Relaxed structures: P21/c As2Se3(010) on Ama2 Sr2SnS4(100)

3 cells of As2Se3(010) on 4 of Sr2SnS4(100), with [100] along [01-1]; the film is strained by −1.7% and −2.4% in the plane and +1.3% along its normal. The learned potential PET-MAD placed the film on the substrate, for up to three pairs of terminations. DFT then relaxed up to 6 Å on each side of the interface, with the rest of the substrate held and the rest of the film rigid, and the same atoms of each slab alone.

The interface (60 As, 64 S, 90 Se, 16 Sn and 32 Sr atoms), relaxed in r2SCAN+rVV10:
262
Lattice="-4.2529 11.8945 0 -12.6319 0 0 0 0 57.6" pbc="T T F"
Sr -8.373 5.789 6.675
Sr -16.815 11.736 6.675
S -2.794 0.506 6.851
S -11.237 6.453 6.851
S -9.659 0.226 6.965
S -5.47 6.173 6.965
S -6.215 1.408 8.508
S -14.658 7.355 8.508
Sn -8.6 1.574 8.648
Sn -4.41 7.521 8.648
S -2.569 4.146 8.741
S -11.011 10.093 8.741
S -12.417 1.629 8.792
Sn -2.212 1.814 8.769
S -8.995 3.966 8.777
S -8.227 7.576 8.792
Sn -10.654 7.761 8.769
S -4.806 9.914 8.777
Sr -12.115 4.479 8.92
Sr -7.926 10.427 8.92
Sr -5.493 4.103 9.175
Sr -13.935 10.05 9.175
S -9.282 0.646 10.782
S -2.998 0.716 10.775
S -5.092 6.593 10.782
S -11.44 6.664 10.775
Sr -12.62 0.019 11.246
Sr -6.324 0.072 11.211
Sr -14.767 6.019 11.211
Sr -8.43 5.966 11.246
S -13.138 3.337 11.807
S -6.822 3.337 11.807
S -15.264 9.284 11.807
S -8.948 9.284 11.807
S -11.269 0.684 13.757
S -4.953 0.684 13.757
Sr -8.767 2.074 13.757
Sr -2.451 2.074 13.757
Sn -12.309 4.462 13.757
Sn -5.993 4.462 13.757
S -9.958 4.895 13.757
S -3.642 4.895 13.757
S -13.395 6.631 13.757
S -7.079 6.631 13.757
Sr -10.893 8.021 13.757
Sr -4.577 8.021 13.757
Sn -14.435 10.409 13.757
Sn -8.119 10.409 13.757
S -12.085 10.842 13.757
S -5.769 10.842 13.757
S -13.138 3.337 15.707
S -6.822 3.337 15.707
S -15.264 9.284 15.707
S -8.948 9.284 15.707
Sr -8.445 5.944 16.256
Sr -2.129 5.944 16.256
Sr -10.572 11.891 16.256
Sr -4.255 11.891 16.256
S -9.32 0.647 16.804
S -3.004 0.647 16.804
S -11.446 6.594 16.804
S -5.13 6.594 16.804
S -12.447 1.514 18.754
S -6.131 1.514 18.754
Sn -8.54 1.806 18.754
Sn -2.224 1.806 18.754
S -8.923 4.166 18.754
S -2.607 4.166 18.754
Sr -11.98 4.338 18.754
Sr -5.664 4.338 18.754
S -14.573 7.461 18.754
S -8.257 7.461 18.754
Sn -10.666 7.754 18.754
Sn -4.35 7.754 18.754
S -11.049 10.113 18.754
S -4.733 10.113 18.754
Sr -14.107 10.285 18.754
Sr -7.791 10.285 18.754
S -9.322 0.636 20.706
S -2.995 0.632 20.695
S -11.397 6.588 20.707
S -5.159 6.568 20.688
Sr -12.539 0.058 21.308
Sr -14.76 5.966 21.253
Sr -8.367 5.952 21.314
Sr -10.57 11.872 21.275
S -13.077 3.368 21.635
S -15.256 9.344 21.663
S -6.821 3.362 21.794
S -8.855 9.28 21.763
Sr -4.848 8.123 23.303
Sr -8.942 2.076 23.432
Sr -2.414 2.055 23.456
Sr -10.703 7.91 23.615
Sn -12.311 4.442 23.652
S -3.786 4.83 23.713
S -13.265 6.687 23.654
Sn -8.088 10.439 23.734
S -4.929 0.702 23.778
S -9.982 4.86 23.82
Sn -14.57 10.293 23.786
S -12.174 10.714 23.794
S -5.784 10.923 23.812
Sn -6.143 4.374 23.89
S -11.299 0.578 23.992
S -7.147 6.534 24.095
S -15.551 8.864 25.416
S -13.444 3.405 25.459
S -6.977 2.906 25.654
S -9.037 9.325 25.676
Sr -2.211 6.018 25.883
Sr -10.645 11.827 26.091
Se -13.858 11.571 27.414
Se -3.368 1.912 27.532
Se -10.92 3.546 27.504
Se -12.324 7.423 27.551
Se -6.012 9.691 27.588
Se -4.705 5.783 27.806
As -8.608 1.741 28.311
As -9.808 5.505 28.324
As -11.258 9.455 28.328
As -8.136 10.553 28.339
As -5.432 2.874 28.449
Se -12.802 0.813 28.465
As -6.842 6.73 28.517
Se -14.211 4.79 28.749
Se -15.58 8.694 28.777
Se -6.501 0.844 29.307
Se -9.263 8.72 29.495
As -2.171 1.584 29.612
As -11.732 2.694 29.605
Se -7.835 4.787 29.601
As -14.487 10.685 29.588
As -13.028 6.698 29.737
As -4.971 9.614 29.758
As -3.588 5.558 29.937
Se -10.936 5.75 30.432
Se -12.382 9.792 30.389
Se -9.64 1.818 30.46
Se -7.485 11.493 30.498
Se -6.108 7.619 30.627
Se -4.62 3.511 30.682
Se -12.253 0.537 32.501
Se -13.671 4.502 32.501
Se -15.088 8.467 32.501
Se -7.27 2.302 32.817
Se -8.688 6.267 32.817
Se -10.106 10.232 32.817
As -2.139 2.517 33.38
As -3.557 6.481 33.38
As -4.974 10.446 33.38
As -5.184 1.39 33.627
Se -10.398 3.321 33.628
As -6.602 5.355 33.627
Se -11.816 7.286 33.628
As -8.02 9.319 33.627
Se -13.233 11.251 33.628
As -11.499 1.387 34.63
Se -4.084 3.32 34.635
As -12.916 5.352 34.63
Se -5.502 7.285 34.635
As -14.334 9.317 34.63
Se -6.919 11.249 34.635
As -8.455 2.517 34.882
As -9.872 6.482 34.882
As -11.29 10.447 34.882
Se -0.954 2.297 35.444
Se -2.372 6.262 35.444
Se -3.789 10.227 35.444
Se -5.937 0.535 35.755
Se -7.355 4.499 35.755
Se -8.773 8.464 35.755
Se -10.85 3.551 37.559
Se -12.268 7.516 37.559
Se -13.686 11.481 37.559
Se -3.209 1.781 37.878
Se -4.626 5.745 37.878
Se -6.044 9.71 37.878
As -8.33 1.569 38.441
As -9.748 5.534 38.441
As -11.165 9.499 38.441
Se -12.7 0.758 38.678
As -5.29 2.697 38.69
Se -14.118 4.723 38.678
As -6.708 6.662 38.69
Se -15.535 8.688 38.678
As -8.126 10.627 38.69
Se -6.391 0.765 39.696
As -11.605 2.693 39.688
Se -7.809 4.73 39.696
As -13.022 6.657 39.688
Se -9.226 8.695 39.696
As -14.44 10.622 39.688
As -2.006 1.567 39.934
As -3.424 5.532 39.934
As -4.841 9.497 39.934
Se -9.523 1.781 40.503
Se -10.94 5.746 40.503
Se -12.358 9.711 40.503
Se -4.532 3.554 40.817
Se -5.949 7.518 40.817
Se -7.367 11.483 40.817
Se -12.253 0.537 42.616
Se -13.671 4.502 42.616
Se -15.088 8.467 42.616
Se -7.27 2.302 42.932
Se -8.688 6.267 42.932
Se -10.106 10.232 42.932
As -2.139 2.517 43.495
As -3.557 6.481 43.495
As -4.974 10.446 43.495
As -5.184 1.39 43.742
Se -10.398 3.321 43.744
As -6.602 5.355 43.742
Se -11.816 7.286 43.744
As -8.02 9.319 43.742
Se -13.233 11.251 43.744
As -11.499 1.387 44.745
As -12.916 5.352 44.745
As -14.334 9.317 44.745
Se -4.084 3.32 44.75
Se -5.502 7.285 44.75
Se -6.919 11.249 44.75
As -8.455 2.517 44.997
As -9.872 6.482 44.997
As -11.29 10.447 44.997
Se -0.954 2.297 45.559
Se -2.372 6.262 45.559
Se -3.789 10.227 45.559
Se -5.937 0.535 45.87
Se -7.355 4.499 45.87
Se -8.773 8.464 45.87
Se -10.85 3.686 47.753
Se -12.267 7.651 47.753
Se -13.685 11.616 47.753
Se -3.224 1.948 47.969
Se -4.641 5.912 47.969
Se -6.059 9.877 47.969
As -8.347 1.719 48.648
As -9.765 5.684 48.648
As -11.182 9.649 48.648
As -5.309 2.85 48.806
As -6.726 6.814 48.806
As -8.144 10.779 48.806
Se -12.7 0.903 48.85
Se -14.118 4.868 48.85
Se -15.535 8.833 48.85
Se -6.384 0.917 49.831
Se -7.802 4.881 49.831
Se -9.22 8.846 49.831
As -11.615 2.828 49.861
As -13.033 6.792 49.861
As -14.45 10.757 49.861
As -2.053 1.723 50.035
As -3.47 5.688 50.035
As -4.888 9.653 50.035
Se -9.529 1.935 50.712
Se -10.946 5.9 50.712
Se -12.364 9.865 50.712
Se -4.534 3.686 50.905
Se -5.952 7.651 50.905
Se -7.369 11.616 50.905

The strained slab of P21/c As2Se3(010) alone (60 As and 90 Se atoms), relaxed in r2SCAN+rVV10:
150
Lattice="-4.2529 11.8945 0 -12.6319 0 0 0 0 38.4" pbc="T T F"
Se -10.936 3.579 7.498
Se -12.355 7.544 7.497
Se -13.772 11.508 7.498
Se -3.236 1.858 7.696
Se -4.652 5.822 7.694
Se -6.071 9.788 7.695
As -8.421 1.598 8.34
As -9.838 5.563 8.339
As -11.256 9.527 8.34
As -5.346 2.717 8.53
As -6.762 6.681 8.529
As -8.18 10.646 8.53
Se -12.75 0.823 8.554
Se -14.167 4.787 8.552
Se -15.586 8.752 8.553
Se -6.438 0.812 9.563
As -11.672 2.732 9.613
Se -7.856 4.777 9.562
As -13.089 6.697 9.612
Se -9.274 8.742 9.564
As -14.508 10.661 9.613
As -2.074 1.608 9.761
As -3.491 5.573 9.76
As -4.909 9.538 9.761
Se -9.571 1.844 10.413
Se -10.989 5.809 10.412
Se -12.407 9.774 10.413
Se -4.609 3.586 10.636
Se -6.026 7.55 10.636
Se -7.444 11.516 10.638
Se -12.287 0.411 12.513
Se -13.705 4.376 12.513
Se -15.123 8.341 12.513
Se -7.305 2.175 12.829
Se -8.722 6.14 12.829
Se -10.14 10.105 12.829
As -2.173 2.39 13.392
As -3.591 6.355 13.392
As -5.009 10.32 13.392
As -5.219 1.263 13.639
Se -10.433 3.195 13.641
As -6.636 5.228 13.639
Se -11.85 7.16 13.641
As -8.054 9.193 13.639
Se -13.268 11.125 13.641
As -11.533 1.261 14.643
Se -4.118 3.193 14.647
As -12.951 5.226 14.643
Se -5.536 7.158 14.647
As -14.368 9.19 14.643
Se -6.954 11.123 14.647
As -8.489 2.391 14.894
As -9.907 6.355 14.894
As -11.324 10.32 14.894
Se -0.989 2.171 15.456
Se -2.406 6.135 15.456
Se -3.824 10.1 15.456
Se -5.972 0.408 15.767
Se -7.389 4.373 15.767
Se -8.807 8.338 15.767
Se -10.885 3.425 17.572
Se -12.302 7.389 17.572
Se -13.72 11.354 17.572
Se -3.243 1.654 17.89
Se -4.661 5.619 17.89
Se -6.078 9.584 17.89
As -8.364 1.443 18.453
As -9.782 5.408 18.453
As -11.2 9.372 18.453
Se -12.734 0.632 18.69
As -5.325 2.57 18.702
Se -14.152 4.597 18.69
As -6.742 6.535 18.702
Se -15.57 8.562 18.69
As -8.16 10.5 18.702
Se -6.425 0.639 19.708
As -11.639 2.566 19.701
Se -7.843 4.604 19.708
As -13.057 6.531 19.701
Se -9.261 8.568 19.708
As -14.474 10.496 19.701
As -2.04 1.441 19.946
As -3.458 5.406 19.946
As -4.876 9.371 19.946
Se -9.557 1.655 20.515
Se -10.975 5.619 20.515
Se -12.392 9.584 20.515
Se -4.566 3.427 20.829
Se -5.984 7.392 20.829
Se -7.401 11.357 20.829
Se -12.287 0.411 22.628
Se -13.705 4.376 22.628
Se -15.123 8.341 22.628
Se -7.305 2.175 22.944
Se -8.722 6.14 22.944
Se -10.14 10.105 22.944
As -2.173 2.39 23.507
As -3.591 6.355 23.507
As -5.009 10.32 23.507
As -5.219 1.263 23.754
Se -10.433 3.195 23.756
As -6.636 5.228 23.754
Se -11.85 7.16 23.756
As -8.054 9.193 23.754
Se -13.268 11.125 23.756
As -11.533 1.261 24.758
Se -4.118 3.193 24.762
As -12.951 5.226 24.758
Se -5.536 7.158 24.762
As -14.368 9.19 24.758
Se -6.954 11.123 24.762
As -8.489 2.391 25.009
As -9.907 6.355 25.009
As -11.324 10.32 25.009
Se -0.989 2.171 25.571
Se -2.406 6.135 25.571
Se -3.824 10.1 25.571
Se -5.972 0.408 25.882
Se -7.389 4.373 25.882
Se -8.807 8.338 25.882
Se -10.884 3.56 27.765
Se -12.302 7.525 27.765
Se -13.719 11.489 27.765
Se -3.258 1.821 27.981
Se -4.676 5.786 27.981
Se -6.093 9.751 27.981
As -8.382 1.593 28.66
As -9.799 5.557 28.66
As -11.217 9.522 28.66
As -5.343 2.723 28.818
As -6.761 6.688 28.818
As -8.179 10.653 28.818
Se -12.735 0.777 28.862
Se -14.152 4.742 28.862
Se -15.57 8.707 28.862
Se -6.419 0.79 29.843
Se -7.836 4.755 29.843
Se -9.254 8.72 29.843
As -11.649 2.701 29.873
As -13.067 6.666 29.873
As -14.485 10.631 29.873
As -2.087 1.597 30.047
As -3.505 5.561 30.047
As -4.922 9.526 30.047
Se -9.563 1.808 30.724
Se -10.981 5.773 30.724
Se -12.398 9.738 30.724
Se -4.568 3.56 30.917
Se -5.986 7.525 30.917
Se -7.404 11.49 30.917
